Relaxed structures: Fd-3m C(110) on P63/mmc InSe(0001)

8 cells of C(110) on 5 of InSe(0001), with [001] along [1-100]; the film is strained by +0.0% and −2.0% in the plane and +0.4% along its normal. The learned potential PET-MAD placed the film on the substrate, for up to three pairs of terminations. DFT then relaxed up to 6 Å on each side of the interface, with the rest of the substrate held and the rest of the film rigid, and the same atoms of each slab alone.

The interface (C176H16In30Se30), relaxed in r2SCAN+rVV10:
252
Lattice="0 6.9726 0 -10.0641 -3.4863 0 0 0 51.84" pbc="T T F"
Se -10.058 -1.156 6.699
Se -6.032 -1.156 6.699
Se -8.045 2.33 6.699
Se -4.019 2.33 6.699
Se -2.006 5.816 6.699
In -8.045 -2.317 7.968
In -10.058 1.17 7.968
In -6.033 1.17 7.968
In -2.007 1.17 7.968
In -4.02 4.656 7.968
In -8.051 -2.324 10.766
In -6.038 1.162 10.766
In -2.013 1.162 10.766
In -4.026 4.648 10.766
In 0 4.648 10.766
Se -6.038 -1.162 12.034
Se -8.051 2.324 12.034
Se -4.026 2.324 12.034
Se 0 2.324 12.034
Se -2.013 5.811 12.034
Se -8.051 -2.324 15.163
Se -6.038 1.162 15.163
Se -2.013 1.162 15.163
Se -4.026 4.648 15.163
Se 0 4.648 15.163
In -6.038 -1.162 16.43
In -8.051 2.324 16.43
In -4.026 2.324 16.43
In 0 2.324 16.43
In -2.013 5.811 16.43
In -6.038 -1.162 19.221
In -8.051 2.324 19.221
In -4.026 2.324 19.221
In 0 2.324 19.221
In -2.013 5.811 19.221
Se -8.051 -2.324 20.489
Se -6.038 1.162 20.489
Se -2.013 1.162 20.489
Se -4.026 4.648 20.489
Se 0 4.648 20.489
Se -6.038 -1.162 23.618
Se -8.051 2.324 23.618
Se -4.026 2.324 23.618
Se 0 2.324 23.618
Se -2.013 5.811 23.618
In -8.052 -2.322 24.886
In -6.038 1.163 24.889
In -2.013 1.164 24.881
In -4.025 4.649 24.886
In -0.001 4.651 24.881
In -8.052 -2.31 27.683
In -6.037 1.169 27.689
In -2.011 1.18 27.67
In -4.022 4.66 27.681
In 0 4.667 27.671
Se -8.052 2.341 28.948
Se -4.02 2.336 28.947
Se -0.004 2.354 28.942
Se -2.009 5.838 28.941
Se -6.035 -1.159 28.953
C -9.949 -3.221 31.727
C -8.693 -2.544 31.725
C -9.951 0.27 31.734
C -7.43 0.264 31.727
C -4.921 0.265 31.729
C -2.403 0.269 31.731
C -8.688 0.941 31.734
C -6.176 0.947 31.725
C -3.662 0.942 31.731
C -1.143 0.944 31.732
C -7.435 3.751 31.729
C -4.914 3.753 31.73
C -2.403 3.751 31.728
C -6.174 4.425 31.733
C -3.659 4.433 31.729
C -1.147 4.429 31.73
C -8.69 -1.548 32.815
C -6.176 -1.544 32.813
C -9.948 -0.732 32.815
C -7.437 -0.733 32.817
C -4.92 -0.728 32.819
C -2.407 -0.732 32.813
C -8.693 1.944 32.815
C -6.174 1.942 32.817
C -3.656 1.941 32.815
C -1.144 1.944 32.818
C -9.952 2.756 32.818
C -7.432 2.754 32.813
C -4.918 2.754 32.817
C -2.402 2.758 32.817
C -3.664 5.428 32.818
C -1.145 5.431 32.815
C -9.95 -3.316 34.11
C -8.696 -2.446 34.111
C -9.95 0.172 34.108
C -7.434 0.172 34.109
C -4.922 0.175 34.111
C -2.399 0.173 34.107
C -8.693 1.04 34.109
C -6.179 1.042 34.11
C -3.662 1.038 34.11
C -1.141 1.04 34.111
C -7.438 3.658 34.107
C -4.918 3.66 34.11
C -2.399 3.66 34.11
C -6.179 4.525 34.109
C -3.659 4.525 34.111
C -1.143 4.528 34.109
C -8.692 -1.572 35.368
C -6.176 -1.572 35.368
C -9.95 -0.7 35.368
C -7.434 -0.7 35.368
C -4.918 -0.7 35.368
C -2.402 -0.7 35.368
C -8.692 1.914 35.368
C -6.176 1.914 35.368
C -3.66 1.914 35.368
C -1.144 1.914 35.368
C -9.95 2.786 35.368
C -7.434 2.786 35.368
C -4.918 2.786 35.368
C -2.402 2.786 35.368
C -3.66 5.401 35.368
C -1.144 5.401 35.368
C -9.95 -3.315 36.631
C -8.692 -2.443 36.631
C -9.95 0.171 36.631
C -7.434 0.171 36.631
C -4.918 0.171 36.631
C -2.402 0.171 36.631
C -8.692 1.043 36.631
C -6.176 1.043 36.631
C -3.66 1.043 36.631
C -1.144 1.043 36.631
C -7.434 3.658 36.631
C -4.918 3.658 36.631
C -2.402 3.658 36.631
C -6.176 4.529 36.631
C -3.66 4.529 36.631
C -1.144 4.529 36.631
C -8.692 -1.572 37.894
C -6.176 -1.572 37.894
C -9.95 -0.7 37.894
C -7.434 -0.7 37.894
C -4.918 -0.7 37.894
C -2.402 -0.7 37.894
C -8.692 1.914 37.894
C -6.176 1.914 37.894
C -3.66 1.914 37.894
C -1.144 1.914 37.894
C -9.95 2.786 37.894
C -7.434 2.786 37.894
C -4.918 2.786 37.894
C -2.402 2.786 37.894
C -3.66 5.401 37.894
C -1.144 5.401 37.894
C -9.95 -3.315 39.156
C -8.692 -2.443 39.156
C -9.95 0.171 39.156
C -7.434 0.171 39.156
C -4.918 0.171 39.156
C -2.402 0.171 39.156
C -8.692 1.043 39.156
C -6.176 1.043 39.156
C -3.66 1.043 39.156
C -1.144 1.043 39.156
C -7.434 3.658 39.156
C -4.918 3.658 39.156
C -2.402 3.658 39.156
C -6.176 4.529 39.156
C -3.66 4.529 39.156
C -1.144 4.529 39.156
C -8.692 -1.572 40.419
C -6.176 -1.572 40.419
C -9.95 -0.7 40.419
C -7.434 -0.7 40.419
C -4.918 -0.7 40.419
C -2.402 -0.7 40.419
C -8.692 1.914 40.419
C -6.176 1.914 40.419
C -3.66 1.914 40.419
C -1.144 1.914 40.419
C -9.95 2.786 40.419
C -7.434 2.786 40.419
C -4.918 2.786 40.419
C -2.402 2.786 40.419
C -3.66 5.401 40.419
C -1.144 5.401 40.419
C -9.95 -3.315 41.676
C -8.692 -2.442 41.676
C -9.95 0.171 41.676
C -7.434 0.171 41.676
C -4.918 0.171 41.676
C -2.402 0.171 41.676
C -8.692 1.044 41.676
C -6.176 1.044 41.676
C -3.66 1.044 41.676
C -1.144 1.044 41.676
C -7.434 3.658 41.676
C -4.918 3.658 41.676
C -2.402 3.658 41.676
C -6.176 4.53 41.676
C -3.66 4.53 41.676
C -1.144 4.53 41.676
C -8.692 -1.569 42.935
C -6.176 -1.569 42.935
C -9.95 -0.702 42.935
C -7.434 -0.702 42.935
C -4.918 -0.702 42.935
C -2.402 -0.702 42.935
C -8.692 1.917 42.935
C -6.176 1.917 42.935
C -3.66 1.917 42.935
C -1.144 1.917 42.935
C -9.95 2.785 42.935
C -7.434 2.785 42.935
C -4.918 2.785 42.935
C -2.402 2.785 42.935
C -3.66 5.403 42.935
C -1.144 5.404 42.935
C -9.95 -3.3 44.172
C -8.692 -2.457 44.172
C -9.95 0.187 44.172
C -7.434 0.187 44.172
C -4.918 0.187 44.172
C -2.402 0.187 44.172
C -8.692 1.029 44.172
C -6.176 1.029 44.172
C -3.66 1.029 44.172
C -1.144 1.029 44.172
C -7.434 3.673 44.172
C -4.918 3.673 44.172
C -2.402 3.673 44.172
C -6.176 4.516 44.172
C -3.66 4.516 44.172
C -1.144 4.516 44.172
H -8.692 -1.848 45.076
H -6.176 -1.848 45.076
H -9.951 -0.419 45.078
H -7.434 -0.419 45.078
H -4.918 -0.419 45.078
H -2.402 -0.419 45.078
H -8.692 1.638 45.076
H -6.176 1.638 45.076
H -3.66 1.638 45.076
H -1.144 1.638 45.076
H -9.951 3.067 45.078
H -7.434 3.067 45.078
H -4.918 3.067 45.078
H -2.402 3.067 45.078
H -3.66 5.124 45.076
H -1.144 5.124 45.076

The strained slab of Fd-3m C(110) alone (C176H16), relaxed in r2SCAN+rVV10:
192
Lattice="0 6.9726 0 -10.0641 -3.4863 0 0 0 26.88" pbc="T T F"
C -9.951 -3.19 6.777
C -8.694 -2.51 6.777
C -9.953 0.296 6.777
C -7.437 0.296 6.778
C -4.92 0.297 6.779
C -2.403 0.297 6.777
C -8.694 0.974 6.778
C -6.178 0.974 6.779
C -3.661 0.974 6.778
C -1.144 0.974 6.777
C -7.438 3.782 6.778
C -4.922 3.783 6.779
C -2.405 3.782 6.779
C -6.18 4.461 6.779
C -3.663 4.46 6.779
C -1.147 4.46 6.777
C -8.695 -1.51 7.855
C -6.178 -1.51 7.854
C -9.954 -0.704 7.854
C -7.437 -0.704 7.855
C -4.92 -0.703 7.856
C -2.404 -0.704 7.852
C -8.696 1.975 7.854
C -6.178 1.975 7.855
C -3.661 1.975 7.855
C -1.146 1.974 7.854
C -9.954 2.782 7.854
C -7.436 2.78 7.855
C -4.92 2.781 7.855
C -2.404 2.782 7.857
C -3.662 5.462 7.856
C -1.147 5.46 7.855
C -9.952 -3.284 9.148
C -8.694 -2.417 9.147
C -9.952 0.202 9.148
C -7.437 0.201 9.149
C -4.918 0.204 9.149
C -2.403 0.199 9.146
C -8.694 1.069 9.147
C -6.179 1.067 9.148
C -3.659 1.069 9.147
C -1.146 1.068 9.147
C -7.437 3.688 9.147
C -4.922 3.687 9.148
C -2.405 3.69 9.15
C -6.179 4.555 9.147
C -3.665 4.554 9.147
C -1.146 4.554 9.148
C -8.694 -1.544 10.405
C -6.178 -1.544 10.405
C -9.953 -0.672 10.405
C -7.436 -0.672 10.405
C -4.92 -0.672 10.405
C -2.405 -0.672 10.405
C -8.694 1.942 10.405
C -6.178 1.942 10.405
C -3.662 1.942 10.405
C -1.147 1.942 10.405
C -9.953 2.814 10.405
C -7.436 2.814 10.405
C -4.92 2.814 10.405
C -2.405 2.814 10.405
C -3.662 5.429 10.405
C -1.147 5.429 10.405
C -9.953 -3.287 11.668
C -8.694 -2.416 11.668
C -9.953 0.199 11.668
C -7.436 0.199 11.668
C -4.92 0.199 11.668
C -2.405 0.199 11.668
C -8.694 1.071 11.668
C -6.178 1.071 11.668
C -3.662 1.071 11.668
C -1.147 1.071 11.668
C -7.436 3.685 11.668
C -4.92 3.685 11.668
C -2.405 3.685 11.668
C -6.178 4.557 11.668
C -3.662 4.557 11.668
C -1.147 4.557 11.668
C -8.694 -1.544 12.93
C -6.178 -1.544 12.93
C -9.953 -0.672 12.93
C -7.436 -0.672 12.93
C -4.92 -0.672 12.93
C -2.405 -0.672 12.93
C -8.694 1.942 12.93
C -6.178 1.942 12.93
C -3.662 1.942 12.93
C -1.147 1.942 12.93
C -9.953 2.814 12.93
C -7.436 2.814 12.93
C -4.92 2.814 12.93
C -2.405 2.814 12.93
C -3.662 5.429 12.93
C -1.147 5.429 12.93
C -9.953 -3.287 14.193
C -8.694 -2.416 14.193
C -9.953 0.199 14.193
C -7.436 0.199 14.193
C -4.92 0.199 14.193
C -2.405 0.199 14.193
C -8.694 1.071 14.193
C -6.178 1.071 14.193
C -3.662 1.071 14.193
C -1.147 1.071 14.193
C -7.436 3.685 14.193
C -4.92 3.685 14.193
C -2.405 3.685 14.193
C -6.178 4.557 14.193
C -3.662 4.557 14.193
C -1.147 4.557 14.193
C -8.694 -1.544 15.456
C -6.178 -1.544 15.456
C -9.953 -0.672 15.456
C -7.436 -0.672 15.456
C -4.92 -0.672 15.456
C -2.405 -0.672 15.456
C -8.694 1.942 15.456
C -6.178 1.942 15.456
C -3.662 1.942 15.456
C -1.147 1.942 15.456
C -9.953 2.814 15.456
C -7.436 2.814 15.456
C -4.92 2.814 15.456
C -2.405 2.814 15.456
C -3.662 5.429 15.456
C -1.147 5.429 15.456
C -9.953 -3.287 16.713
C -8.694 -2.415 16.713
C -9.953 0.199 16.713
C -7.437 0.199 16.713
C -4.921 0.199 16.713
C -2.405 0.199 16.713
C -8.694 1.072 16.713
C -6.178 1.072 16.713
C -3.662 1.072 16.713
C -1.146 1.072 16.713
C -7.437 3.686 16.713
C -4.921 3.686 16.713
C -2.405 3.686 16.713
C -6.178 4.558 16.713
C -3.662 4.558 16.713
C -1.146 4.558 16.713
C -8.694 -1.541 17.972
C -6.178 -1.541 17.972
C -9.952 -0.674 17.972
C -7.436 -0.674 17.972
C -4.92 -0.674 17.972
C -2.404 -0.674 17.972
C -8.694 1.945 17.972
C -6.178 1.945 17.972
C -3.662 1.945 17.972
C -1.146 1.945 17.972
C -9.952 2.812 17.972
C -7.436 2.812 17.972
C -4.92 2.812 17.972
C -2.404 2.812 17.972
C -3.662 5.431 17.972
C -1.146 5.431 17.972
C -9.952 -3.272 19.209
C -8.694 -2.429 19.209
C -9.952 0.215 19.209
C -7.436 0.215 19.209
C -4.92 0.215 19.209
C -2.404 0.215 19.209
C -8.694 1.057 19.209
C -6.178 1.057 19.209
C -3.662 1.057 19.209
C -1.146 1.057 19.209
C -7.436 3.701 19.209
C -4.92 3.701 19.209
C -2.404 3.701 19.209
C -6.178 4.544 19.209
C -3.662 4.544 19.209
C -1.146 4.544 19.209
H -8.694 -1.82 20.113
H -6.178 -1.82 20.113
H -9.953 -0.391 20.115
H -7.437 -0.391 20.115
H -4.921 -0.391 20.115
H -2.405 -0.391 20.115
H -8.694 1.666 20.113
H -6.178 1.666 20.113
H -3.662 1.666 20.113
H -1.146 1.666 20.113
H -9.953 3.095 20.115
H -7.437 3.095 20.115
H -4.921 3.095 20.115
H -2.405 3.095 20.115
H -3.662 5.152 20.113
H -1.146 5.152 20.113
